Relaxed structures from a DFT study of Rh(CH2CHCH2)(CO) adsorbed on Rh(111)

They can include metastable forms and reference structures, such as a clean host or a free molecule. Learned potentials proposed many of the starting structures, and made any amorphous part.

A slab (C4H5ORh65), relaxed in rev-vdW-DF2 with the first 32 atoms held:
75
Lattice="10.7803 0 0 -5.3901 9.336 0 0 0 25" pbc="T T F"
Rh 0 1.556 6
Rh 2.695 1.556 6
Rh 5.39 1.556 6
Rh 8.085 1.556 6
Rh -1.347 3.89 6
Rh 1.347 3.89 6
Rh 4.043 3.89 6
Rh 6.738 3.89 6
Rh -2.695 6.224 6
Rh 0 6.224 6
Rh 2.695 6.224 6
Rh 5.39 6.224 6
Rh -4.043 8.558 6
Rh -1.348 8.558 6
Rh 1.348 8.558 6
Rh 4.043 8.558 6
Rh 1.347 0.778 8.2
Rh 4.043 0.778 8.2
Rh 6.738 0.778 8.2
Rh 9.433 0.778 8.2
Rh 0 3.112 8.2
Rh 2.695 3.112 8.2
Rh 5.39 3.112 8.2
Rh 8.085 3.112 8.2
Rh -1.347 5.446 8.2
Rh 1.347 5.446 8.2
Rh 4.043 5.446 8.2
Rh 6.738 5.446 8.2
Rh -2.695 7.78 8.2
Rh 0 7.78 8.2
Rh 2.695 7.78 8.2
Rh 5.39 7.78 8.2
Rh 2.682 0.004 10.361
Rh 5.392 0.003 10.363
Rh 8.091 0.008 10.388
Rh 10.758 0.004 10.382
Rh 1.326 2.332 10.375
Rh 4.036 2.334 10.364
Rh 6.748 2.332 10.376
Rh 9.427 2.335 10.364
Rh -2.691 4.666 10.38
Rh -0.02 4.665 10.386
Rh 2.681 4.67 10.366
Rh 5.388 4.671 10.362
Rh -1.353 7.002 10.362
Rh 1.34 7.002 10.363
Rh 4.036 7.026 10.379
Rh 6.73 7.005 10.363
Rh 0.039 1.536 12.53
Rh 2.701 1.561 12.53
Rh 5.37 1.561 12.531
Rh 1.362 3.894 12.542
Rh 4.032 3.893 12.528
Rh 6.694 3.898 12.528
Rh -0.006 6.244 12.528
Rh 2.678 6.217 12.517
Rh 5.383 6.221 12.521
Rh -2.714 6.255 12.528
Rh -4.041 8.557 12.526
Rh -1.357 8.566 12.527
Rh 1.325 8.561 12.529
Rh 8.03 1.547 12.559
Rh -1.367 3.923 12.689
Rh 4.028 8.552 12.698
Rh -1.159 2.083 14.622
C -1.688 4.021 14.598
C 3.995 8.241 14.799
H 3.177 7.518 14.94
H 4.968 7.769 15.002
O -2.024 4.662 15.533
C 9.181 0.12 15.602
H 8.155 0.308 15.941
H 0.49 0.468 16.078
C 10.242 0.822 16.208
H -0.722 1.444 17.09

A slab (C4H5ORh65), relaxed in rev-vdW-DF2 with the first 32 atoms held:
75
Lattice="10.7803 0 0 -5.3901 9.336 0 0 0 25" pbc="T T F"
Rh 0 1.556 6
Rh 2.695 1.556 6
Rh 5.39 1.556 6
Rh 8.085 1.556 6
Rh -1.347 3.89 6
Rh 1.347 3.89 6
Rh 4.043 3.89 6
Rh 6.738 3.89 6
Rh -2.695 6.224 6
Rh 0 6.224 6
Rh 2.695 6.224 6
Rh 5.39 6.224 6
Rh -4.043 8.558 6
Rh -1.348 8.558 6
Rh 1.348 8.558 6
Rh 4.043 8.558 6
Rh 1.347 0.778 8.2
Rh 4.043 0.778 8.2
Rh 6.738 0.778 8.2
Rh 9.433 0.778 8.2
Rh 0 3.112 8.2
Rh 2.695 3.112 8.2
Rh 5.39 3.112 8.2
Rh 8.085 3.112 8.2
Rh -1.347 5.446 8.2
Rh 1.347 5.446 8.2
Rh 4.043 5.446 8.2
Rh 6.738 5.446 8.2
Rh -2.695 7.78 8.2
Rh 0 7.78 8.2
Rh 2.695 7.78 8.2
Rh 5.39 7.78 8.2
Rh 2.679 0.001 10.365
Rh 5.391 0.003 10.365
Rh 1.337 2.333 10.369
Rh 4.037 2.346 10.369
Rh 6.736 2.334 10.368
Rh 9.428 2.333 10.365
Rh -0.006 4.672 10.363
Rh 2.693 4.681 10.373
Rh 5.382 4.683 10.373
Rh 8.08 4.672 10.362
Rh -1.355 7.007 10.365
Rh 1.345 7.015 10.357
Rh 4.03 7.008 10.364
Rh 6.721 7.009 10.369
Rh 2.703 9.33 10.39
Rh 5.368 9.332 10.39
Rh -0.005 1.573 12.532
Rh 2.691 1.561 12.529
Rh 5.376 1.564 12.534
Rh 8.068 1.581 12.535
Rh -1.358 3.896 12.53
Rh 1.332 3.89 12.535
Rh 4.029 3.894 12.544
Rh 6.732 3.888 12.528
Rh -2.69 6.229 12.53
Rh -0.016 6.228 12.53
Rh 2.622 6.199 12.55
Rh 5.434 6.207 12.529
Rh -4.024 8.568 12.534
Rh -1.357 8.565 12.53
Rh 1.31 8.566 12.531
Rh 4.031 8.573 12.723
Rh 4.161 6.681 14.627
C 3.888 8.72 14.659
H 3.935 3.903 15.344
O 9.061 0.132 15.545
C 3.924 4.886 15.823
H 6.094 5.09 15.811
C 5.146 5.531 16.135
H 3.006 5.129 16.369
C 5.097 6.873 16.58
H 6.014 7.46 16.648
H 4.264 7.222 17.199

A slab (C4H5ORh65), relaxed in rev-vdW-DF2 with the first 32 atoms held:
75
Lattice="10.7803 0 0 -5.3901 9.336 0 0 0 25" pbc="T T F"
Rh 0 1.556 6
Rh 2.695 1.556 6
Rh 5.39 1.556 6
Rh 8.085 1.556 6
Rh -1.347 3.89 6
Rh 1.347 3.89 6
Rh 4.043 3.89 6
Rh 6.738 3.89 6
Rh -2.695 6.224 6
Rh 0 6.224 6
Rh 2.695 6.224 6
Rh 5.39 6.224 6
Rh -4.043 8.558 6
Rh -1.348 8.558 6
Rh 1.348 8.558 6
Rh 4.043 8.558 6
Rh 1.347 0.778 8.2
Rh 4.043 0.778 8.2
Rh 6.738 0.778 8.2
Rh 9.433 0.778 8.2
Rh 0 3.112 8.2
Rh 2.695 3.112 8.2
Rh 5.39 3.112 8.2
Rh 8.085 3.112 8.2
Rh -1.347 5.446 8.2
Rh 1.347 5.446 8.2
Rh 4.043 5.446 8.2
Rh 6.738 5.446 8.2
Rh -2.695 7.78 8.2
Rh 0 7.78 8.2
Rh 2.695 7.78 8.2
Rh 5.39 7.78 8.2
Rh 2.69 0.004 10.368
Rh 5.388 0.003 10.367
Rh 8.086 0.005 10.37
Rh 10.773 0.006 10.36
Rh 1.337 2.348 10.376
Rh 4.039 2.337 10.368
Rh 6.742 2.336 10.372
Rh 9.426 2.327 10.362
Rh 0 4.67 10.355
Rh 2.685 4.667 10.369
Rh 5.386 4.667 10.366
Rh 8.079 4.667 10.361
Rh -4.041 7.004 10.37
Rh -1.344 6.997 10.38
Rh 1.343 7.006 10.369
Rh 4.033 7.006 10.365
Rh 2.692 1.557 12.534
Rh 5.388 1.557 12.536
Rh -1.375 3.916 12.535
Rh 4.033 3.893 12.534
Rh 6.692 3.916 12.529
Rh -2.707 6.231 12.547
Rh 2.697 6.234 12.526
Rh 5.383 6.232 12.531
Rh 4.039 8.53 12.529
Rh -4.051 8.563 12.537
Rh -1.356 8.565 12.533
Rh 1.337 8.569 12.533
Rh 0.029 1.536 12.608
Rh 8.06 1.553 12.649
Rh 1.371 3.909 12.574
Rh -0.004 6.238 12.57
C -1.34 2.36 13.905
Rh -0.137 4.636 14.664
O -1.191 2.551 15.108
H 1.508 6.678 15.284
H 2.353 4.309 15.57
C 0.579 6.322 15.741
H -0.17 7.098 15.921
C 1.402 4.098 16.067
H 1.289 3.09 16.474
C 0.599 5.155 16.564
H -0.13 4.996 17.364

A slab (C4H5ORh65), relaxed in rev-vdW-DF2 with the first 32 atoms held:
75
Lattice="10.7803 0 0 -5.3901 9.336 0 0 0 25" pbc="T T F"
Rh 0 1.556 6
Rh 2.695 1.556 6
Rh 5.39 1.556 6
Rh 8.085 1.556 6
Rh -1.347 3.89 6
Rh 1.347 3.89 6
Rh 4.043 3.89 6
Rh 6.738 3.89 6
Rh -2.695 6.224 6
Rh 0 6.224 6
Rh 2.695 6.224 6
Rh 5.39 6.224 6
Rh -4.043 8.558 6
Rh -1.348 8.558 6
Rh 1.348 8.558 6
Rh 4.043 8.558 6
Rh 1.347 0.778 8.2
Rh 4.043 0.778 8.2
Rh 6.738 0.778 8.2
Rh 9.433 0.778 8.2
Rh 0 3.112 8.2
Rh 2.695 3.112 8.2
Rh 5.39 3.112 8.2
Rh 8.085 3.112 8.2
Rh -1.347 5.446 8.2
Rh 1.347 5.446 8.2
Rh 4.043 5.446 8.2
Rh 6.738 5.446 8.2
Rh -2.695 7.78 8.2
Rh 0 7.78 8.2
Rh 2.695 7.78 8.2
Rh 5.39 7.78 8.2
Rh -0.003 0.018 10.383
Rh 2.687 0.004 10.364
Rh 5.386 0.001 10.362
Rh 8.09 0.009 10.372
Rh -1.347 2.344 10.374
Rh 1.331 2.329 10.388
Rh 4.034 2.334 10.369
Rh 6.747 2.334 10.374
Rh 0.003 4.662 10.363
Rh 2.687 4.664 10.368
Rh 5.391 4.666 10.366
Rh 8.082 4.665 10.362
Rh -1.352 7.003 10.363
Rh 1.342 7.003 10.363
Rh 4.04 7.011 10.366
Rh 6.73 7.009 10.37
Rh 8.039 1.53 12.534
Rh 2.711 1.559 12.535
Rh 5.381 1.557 12.53
Rh 1.351 3.908 12.534
Rh 4.039 3.894 12.534
Rh 6.728 3.898 12.54
Rh -1.357 3.961 12.55
Rh -2.702 6.23 12.533
Rh -0.006 6.231 12.532
Rh 2.691 6.224 12.532
Rh 5.383 6.223 12.532
Rh -4.04 8.542 12.533
Rh 4.031 8.535 12.53
Rh -1.351 8.56 12.529
Rh 1.335 8.552 12.529
Rh 0.016 1.54 12.702
C 0.173 1.493 14.671
Rh 9.19 2.41 14.653
O 0.903 1.168 15.541
H 7.317 0.793 15.614
H 6.981 3.328 15.737
C 8.301 0.977 16.054
C 7.992 3.378 16.159
H 8.889 0.089 16.295
H -2.467 4.364 16.498
C 8.589 2.203 16.694
H 9.423 2.275 17.397

A slab (C4H5ORh65), relaxed in rev-vdW-DF2 with the first 32 atoms held:
75
Lattice="10.7803 0 0 -5.3901 9.336 0 0 0 25" pbc="T T F"
Rh 0 1.556 6
Rh 2.695 1.556 6
Rh 5.39 1.556 6
Rh 8.085 1.556 6
Rh -1.347 3.89 6
Rh 1.347 3.89 6
Rh 4.043 3.89 6
Rh 6.738 3.89 6
Rh -2.695 6.224 6
Rh 0 6.224 6
Rh 2.695 6.224 6
Rh 5.39 6.224 6
Rh -4.043 8.558 6
Rh -1.348 8.558 6
Rh 1.348 8.558 6
Rh 4.043 8.558 6
Rh 1.347 0.778 8.2
Rh 4.043 0.778 8.2
Rh 6.738 0.778 8.2
Rh 9.433 0.778 8.2
Rh 0 3.112 8.2
Rh 2.695 3.112 8.2
Rh 5.39 3.112 8.2
Rh 8.085 3.112 8.2
Rh -1.347 5.446 8.2
Rh 1.347 5.446 8.2
Rh 4.043 5.446 8.2
Rh 6.738 5.446 8.2
Rh -2.695 7.78 8.2
Rh 0 7.78 8.2
Rh 2.695 7.78 8.2
Rh 5.39 7.78 8.2
Rh -0.004 0.008 10.37
Rh 2.686 0.01 10.366
Rh 5.382 0.002 10.365
Rh 8.079 0.002 10.364
Rh -1.349 2.338 10.365
Rh 4.028 2.344 10.368
Rh 6.731 2.336 10.363
Rh 1.341 2.353 10.386
Rh -2.696 4.668 10.369
Rh 0.008 4.664 10.39
Rh 2.683 4.677 10.371
Rh 5.373 4.669 10.373
Rh -1.35 6.998 10.368
Rh 1.334 6.997 10.359
Rh 4.035 6.998 10.365
Rh 6.727 7.001 10.367
Rh -0.019 1.548 12.531
Rh 2.695 1.534 12.532
Rh 5.385 1.547 12.529
Rh 8.074 1.559 12.529
Rh -1.377 3.891 12.535
Rh 4.077 3.861 12.533
Rh 6.732 3.895 12.53
Rh -2.711 6.229 12.535
Rh -0.022 6.246 12.534
Rh 5.38 6.228 12.542
Rh 2.681 6.296 12.54
Rh -4.051 8.556 12.53
Rh -1.36 8.561 12.532
Rh 1.336 8.568 12.531
Rh 4.034 8.563 12.536
Rh 1.324 3.879 12.709
Rh 2.945 4.77 14.647
C 1.173 3.866 14.678
H 4.811 3.159 15.636
O 0.444 3.558 15.556
H 5.162 5.696 15.711
C 3.83 3.356 16.076
C 4.152 5.759 16.13
H 3.238 2.477 16.336
H 3.836 6.753 16.451
C 3.549 4.597 16.69
H 2.717 4.687 17.393
